Relaxed structures: Fm-3m CaS(100) on Fd-3m Si(100)

8 cells of CaS(100) on 9 of Si(100), with [010] along [011]; the film is strained by +1.3% and +1.3% in the plane and −0.2% along its normal. The learned potential PET-MAD placed the film on the substrate, for up to three pairs of terminations. DFT then relaxed up to 6 Å on each side of the interface, with the rest of the substrate held and the rest of the film rigid, and the same atoms of each slab alone.

The interface (56 Ca, 18 H, 56 S and 153 Si atoms), relaxed in r2SCAN+rVV10:
283
Lattice="11.5209 0 0 0 11.5209 0 0 0 56" pbc="T T F"
H 1.923 1.66 6.771
H 5.763 1.66 6.771
H 9.603 1.66 6.771
H 1.923 5.5 6.771
H 5.763 5.5 6.771
H 9.603 5.5 6.771
H 1.923 9.34 6.771
H 5.763 9.34 6.771
H 9.603 9.34 6.771
H 1.915 3.691 7.921
H 5.755 3.691 7.921
H 9.595 3.691 7.921
H 1.915 7.531 7.921
H 5.755 7.531 7.921
H 9.595 7.531 7.921
H 1.915 11.371 7.921
H 5.755 11.371 7.921
H 9.595 11.371 7.921
Si 1.92 2.223 8.145
Si 5.76 2.223 8.145
Si 9.6 2.223 8.145
Si 1.92 6.063 8.145
Si 5.76 6.063 8.145
Si 9.6 6.063 8.145
Si 1.92 9.904 8.145
Si 5.76 9.904 8.145
Si 9.6 9.904 8.145
Si 3.839 1.896 9.436
Si 7.679 1.896 9.436
Si 11.52 1.896 9.436
Si 3.839 5.736 9.436
Si 7.679 5.736 9.436
Si 11.52 5.736 9.436
Si 3.839 9.576 9.436
Si 7.679 9.576 9.436
Si 11.52 9.576 9.436
Si 0 3.818 10.792
Si 3.841 3.818 10.792
Si 7.681 3.818 10.792
Si 0 7.658 10.792
Si 3.841 7.658 10.792
Si 7.681 7.658 10.792
Si 0 11.498 10.792
Si 3.841 11.498 10.792
Si 7.681 11.498 10.792
Si 1.92 0.002 12.148
Si 5.76 0.002 12.148
Si 9.6 0.002 12.148
Si 1.92 3.842 12.148
Si 5.76 3.842 12.148
Si 9.6 3.842 12.148
Si 1.92 7.683 12.148
Si 5.76 7.683 12.148
Si 9.6 7.683 12.148
Si 1.92 1.92 13.503
Si 5.76 1.92 13.503
Si 9.601 1.92 13.503
Si 1.92 5.76 13.503
Si 5.76 5.76 13.503
Si 9.601 5.76 13.503
Si 1.92 9.601 13.503
Si 5.76 9.601 13.503
Si 9.601 9.601 13.503
Si 0 1.92 14.861
Si 3.84 1.92 14.861
Si 7.681 1.92 14.861
Si 0 5.76 14.861
Si 3.84 5.76 14.861
Si 7.681 5.76 14.861
Si 0 9.601 14.861
Si 3.84 9.601 14.861
Si 7.681 9.601 14.861
Si 0 0 16.218
Si 3.84 0 16.218
Si 7.681 0 16.218
Si 0 3.84 16.218
Si 3.84 3.84 16.218
Si 7.681 3.84 16.218
Si 0 7.681 16.218
Si 3.84 7.681 16.218
Si 7.681 7.681 16.218
Si 1.92 0 17.576
Si 5.76 0 17.576
Si 9.601 0 17.576
Si 1.92 3.84 17.576
Si 5.76 3.84 17.576
Si 9.601 3.84 17.576
Si 1.92 7.681 17.576
Si 5.76 7.681 17.576
Si 9.601 7.681 17.576
Si 1.92 1.92 18.934
Si 5.76 1.92 18.934
Si 9.601 1.92 18.934
Si 1.92 5.76 18.934
Si 5.76 5.76 18.934
Si 9.601 5.76 18.934
Si 1.92 9.601 18.934
Si 5.76 9.601 18.934
Si 9.601 9.601 18.934
Si 0 1.92 20.291
Si 3.84 1.92 20.291
Si 7.681 1.92 20.291
Si 0 5.76 20.291
Si 3.84 5.76 20.291
Si 7.681 5.76 20.291
Si 0 9.601 20.291
Si 3.84 9.601 20.291
Si 7.681 9.601 20.291
Si 0 0 21.649
Si 3.84 0 21.649
Si 7.681 0 21.649
Si 0 3.84 21.649
Si 3.84 3.84 21.649
Si 7.681 3.84 21.649
Si 0 7.681 21.649
Si 3.84 7.681 21.649
Si 7.681 7.681 21.649
Si 1.92 0 23.007
Si 5.76 0 23.007
Si 9.601 0 23.007
Si 1.92 3.84 23.007
Si 5.76 3.84 23.007
Si 9.601 3.84 23.007
Si 1.92 7.681 23.007
Si 5.76 7.681 23.007
Si 9.601 7.681 23.007
Si 1.92 1.92 24.365
Si 5.76 1.92 24.365
Si 9.601 1.92 24.365
Si 1.92 5.76 24.365
Si 5.76 5.76 24.365
Si 9.601 5.76 24.365
Si 1.92 9.601 24.365
Si 5.76 9.601 24.365
Si 9.601 9.601 24.365
Si 3.843 1.81 25.684
Si 7.681 1.999 25.724
Si 7.674 5.718 25.731
Si -0.001 5.782 25.721
Si 0.005 9.546 25.691
Si 3.829 9.586 25.721
Si 7.674 9.612 25.741
Si 11.52 1.951 25.753
Si 3.849 5.778 25.762
Si 7.675 0.091 27.038
Si 3.835 3.733 26.955
Si 7.66 7.635 27.05
Si 0.005 11.464 26.987
Si 11.473 3.919 27.134
Si 0.067 7.667 27.125
Si 3.821 11.455 27.132
Si 7.744 3.853 27.225
Si 3.896 7.738 27.178
Si 9.622 0.05 28.321
Si 9.605 7.697 28.338
Si 1.939 3.785 28.352
Si 5.667 3.758 28.382
Si 1.836 11.467 28.43
Si 5.778 11.45 28.48
Si 5.836 7.657 28.591
Si 1.939 7.793 28.598
Si 9.672 3.976 28.728
Si 2.866 5.725 29.255
Si 9.174 9.64 29.514
Si 1.336 1.913 29.585
Si 6.26 1.872 29.617
Si 10.435 1.847 29.66
Si 5.163 5.649 29.669
Si 6.806 9.619 29.685
Si 8.967 6.075 29.883
Si 2.456 9.723 29.898
S 9.995 1.29 31.886
Ca 6.901 6.811 32.034
S 9.997 6.883 32.003
S 6.907 9.832 31.999
S 1.273 9.88 32.001
S 4.275 1.283 32.23
Ca 9.952 4.106 32.221
Ca 4.236 4.178 32.238
Ca 1.369 6.945 32.179
Ca 9.981 9.813 32.199
Ca 1.461 1.341 32.33
Ca 7.08 1.323 32.307
S 1.328 4.181 32.308
Ca 4.156 9.9 32.256
S 7.122 4.076 32.419
S 4.104 7.109 32.423
Ca 4.222 1.265 35.044
S 1.245 7.04 35.041
S 7.084 7.026 35.018
Ca 9.917 6.955 35.006
Ca 1.322 9.86 35.04
S 9.931 9.883 34.976
S 1.29 1.21 35.073
S 7.127 1.174 35.076
Ca 9.966 1.252 35.08
S 4.188 4.121 35.091
Ca 7.065 4.137 35.089
S 9.966 4.09 35.053
Ca 1.323 4.154 35.054
Ca 4.18 7.005 35.086
Ca 7.031 9.839 35.051
S 4.172 9.921 35.077
Ca 1.306 1.239 37.877
S 4.186 1.239 37.877
Ca 7.066 1.239 37.877
S 9.947 1.239 37.877
S 1.306 4.119 37.877
Ca 4.186 4.119 37.877
S 7.066 4.119 37.877
Ca 9.947 4.119 37.877
Ca 1.306 6.999 37.877
S 4.186 6.999 37.877
Ca 7.066 6.999 37.877
S 9.947 6.999 37.877
S 1.306 9.879 37.877
Ca 4.186 9.879 37.877
S 7.066 9.879 37.877
Ca 9.947 9.879 37.877
S 1.306 1.239 40.712
Ca 4.186 1.239 40.712
S 7.066 1.239 40.712
Ca 9.947 1.239 40.712
Ca 1.306 4.119 40.712
S 4.186 4.119 40.712
Ca 7.066 4.119 40.712
S 9.947 4.119 40.712
S 1.306 6.999 40.712
Ca 4.186 6.999 40.712
S 7.066 6.999 40.712
Ca 9.947 6.999 40.712
Ca 1.306 9.879 40.712
S 4.186 9.879 40.712
Ca 7.066 9.879 40.712
S 9.947 9.879 40.712
Ca 1.306 1.239 43.547
S 4.186 1.239 43.547
Ca 7.066 1.239 43.547
S 9.947 1.239 43.547
S 1.306 4.119 43.547
Ca 4.186 4.119 43.547
S 7.066 4.119 43.547
Ca 9.947 4.119 43.547
Ca 1.306 6.999 43.547
S 4.186 6.999 43.547
Ca 7.066 6.999 43.547
S 9.947 6.999 43.547
S 1.306 9.879 43.547
Ca 4.186 9.879 43.547
S 7.066 9.879 43.547
Ca 9.947 9.879 43.547
S 1.307 1.239 46.359
Ca 4.19 1.24 46.393
S 7.067 1.239 46.359
Ca 9.951 1.24 46.393
Ca 1.31 4.12 46.393
S 4.187 4.12 46.359
Ca 7.071 4.12 46.393
S 9.948 4.12 46.359
S 1.307 7 46.359
Ca 4.19 7 46.393
S 7.067 7 46.359
Ca 9.951 7 46.393
Ca 1.31 9.88 46.393
S 4.187 9.88 46.359
Ca 7.071 9.88 46.393
S 9.948 9.88 46.359
Ca 1.31 1.238 49.136
Ca 7.071 1.238 49.136
Ca 4.19 4.118 49.136
Ca 9.951 4.118 49.136
Ca 1.31 6.998 49.136
Ca 7.071 6.998 49.136
Ca 4.19 9.878 49.136
Ca 9.951 9.878 49.136
S 4.19 1.239 49.219
S 9.95 1.239 49.219
S 1.31 4.12 49.219
S 7.07 4.12 49.219
S 4.19 7 49.219
S 9.95 7 49.219
S 1.31 9.88 49.219
S 7.07 9.88 49.219

The strained slab of Fm-3m CaS(100) alone (56 Ca and 56 S atoms), relaxed in r2SCAN+rVV10:
112
Lattice="11.5209 0 0 0 11.5209 0 0 0 30.24" pbc="T T F"
S 4.143 1.211 6.613
S 9.904 1.212 6.613
S 1.262 4.091 6.614
S 7.023 4.091 6.612
S 4.143 6.971 6.613
S 9.904 6.971 6.613
S 1.262 9.852 6.613
S 7.024 9.852 6.613
Ca 1.262 1.21 6.697
Ca 7.023 1.208 6.698
Ca 4.143 4.091 6.698
Ca 9.905 4.089 6.698
Ca 1.263 6.97 6.698
Ca 7.024 6.969 6.697
Ca 9.903 9.85 6.699
Ca 4.144 9.852 6.697
Ca 4.141 1.209 9.44
Ca 9.902 1.21 9.44
Ca 1.262 4.091 9.44
Ca 7.022 4.09 9.44
Ca 4.142 6.971 9.439
Ca 9.903 6.97 9.44
Ca 1.261 9.851 9.44
Ca 7.022 9.851 9.44
S 1.26 1.212 9.472
S 7.021 1.211 9.472
S 4.141 4.092 9.472
S 9.901 4.092 9.473
S 1.261 6.972 9.472
S 7.021 6.972 9.472
S 4.141 9.852 9.472
S 9.901 9.853 9.473
Ca 1.26 1.211 12.286
S 4.14 1.211 12.286
Ca 7.021 1.211 12.286
S 9.901 1.211 12.286
S 1.26 4.091 12.286
Ca 4.14 4.091 12.286
S 7.021 4.091 12.286
Ca 9.901 4.091 12.286
Ca 1.26 6.971 12.286
S 4.14 6.971 12.286
Ca 7.021 6.971 12.286
S 9.901 6.971 12.286
S 1.26 9.852 12.286
Ca 4.14 9.852 12.286
S 7.021 9.852 12.286
Ca 9.901 9.852 12.286
S 1.26 1.211 15.121
Ca 4.14 1.211 15.121
S 7.021 1.211 15.121
Ca 9.901 1.211 15.121
Ca 1.26 4.091 15.121
S 4.14 4.091 15.121
Ca 7.021 4.091 15.121
S 9.901 4.091 15.121
S 1.26 6.971 15.121
Ca 4.14 6.971 15.121
S 7.021 6.971 15.121
Ca 9.901 6.971 15.121
Ca 1.26 9.852 15.121
S 4.14 9.852 15.121
Ca 7.021 9.852 15.121
S 9.901 9.852 15.121
Ca 1.26 1.211 17.956
S 4.14 1.211 17.956
Ca 7.021 1.211 17.956
S 9.901 1.211 17.956
S 1.26 4.091 17.956
Ca 4.14 4.091 17.956
S 7.021 4.091 17.956
Ca 9.901 4.091 17.956
Ca 1.26 6.971 17.956
S 4.14 6.971 17.956
Ca 7.021 6.971 17.956
S 9.901 6.971 17.956
S 1.26 9.852 17.956
Ca 4.14 9.852 17.956
S 7.021 9.852 17.956
Ca 9.901 9.852 17.956
S 1.261 1.212 20.767
Ca 4.144 1.212 20.802
S 7.022 1.212 20.767
Ca 9.905 1.212 20.802
Ca 1.264 4.092 20.802
S 4.141 4.092 20.767
Ca 7.025 4.092 20.802
S 9.902 4.092 20.767
S 1.261 6.972 20.767
Ca 4.144 6.973 20.802
S 7.022 6.972 20.767
Ca 9.905 6.973 20.802
Ca 1.264 9.853 20.802
S 4.141 9.853 20.767
Ca 7.025 9.853 20.802
S 9.902 9.853 20.767
Ca 1.264 1.21 23.545
Ca 7.025 1.21 23.545
Ca 4.145 4.09 23.545
Ca 9.905 4.09 23.545
Ca 1.264 6.971 23.545
Ca 7.025 6.971 23.545
Ca 4.145 9.851 23.545
Ca 9.905 9.851 23.545
S 4.144 1.212 23.628
S 9.905 1.212 23.628
S 1.264 4.092 23.628
S 7.024 4.092 23.628
S 4.144 6.972 23.628
S 9.905 6.972 23.628
S 1.264 9.852 23.628
S 7.024 9.852 23.628
